Relaxed structures from a DFT study of the fcc Ir(111) / about 10 Å of melt-quenched W2C / fcc Ir(111) junction

They can include metastable forms and reference structures, such as a clean host or a free molecule. Learned potentials proposed many of the starting structures, and made any amorphous part.

One of the parted halves (Ir48), relaxed in r2SCAN with the first 24 atoms held:
48
Lattice="9.4182 0 0 -4.7091 8.1564 0 0 0 44" pbc="T T F"
Ir 1.276 1.215 34.213
Ir 5.985 1.215 34.213
Ir -1.079 2.574 34.213
Ir 3.63 2.574 34.213
Ir 1.276 3.933 34.213
Ir 5.985 3.933 34.213
Ir -1.079 5.293 34.213
Ir 3.63 5.293 34.213
Ir -3.434 6.652 34.213
Ir 1.276 6.652 34.213
Ir -1.079 8.012 34.213
Ir 3.63 8.012 34.213
Ir -0.294 1.215 36.432
Ir 4.415 1.215 36.432
Ir 2.06 2.574 36.432
Ir 6.77 2.574 36.432
Ir -0.294 3.933 36.432
Ir 4.415 3.933 36.432
Ir -2.649 5.293 36.432
Ir 2.06 5.293 36.432
Ir -0.294 6.652 36.432
Ir 4.415 6.652 36.432
Ir -2.649 8.012 36.432
Ir 2.06 8.012 36.432
Ir -0.293 1.214 29.848
Ir 4.415 1.214 29.848
Ir 2.062 2.574 29.848
Ir 6.771 2.574 29.847
Ir -0.295 3.933 29.848
Ir 4.415 3.934 29.847
Ir -2.648 5.293 29.847
Ir 2.061 5.292 29.847
Ir -0.293 6.652 29.847
Ir 4.416 6.652 29.847
Ir -2.649 8.012 29.847
Ir 2.06 8.012 29.848
Ir 2.843 1.214 32.027
Ir 7.552 1.214 32.028
Ir 0.488 2.574 32.028
Ir 5.198 2.574 32.028
Ir -1.867 3.933 32.028
Ir 2.843 3.933 32.028
Ir 0.488 5.293 32.027
Ir 5.197 5.293 32.027
Ir -1.867 6.652 32.027
Ir 2.843 6.652 32.027
Ir -4.221 8.012 32.028
Ir 0.488 8.012 32.028
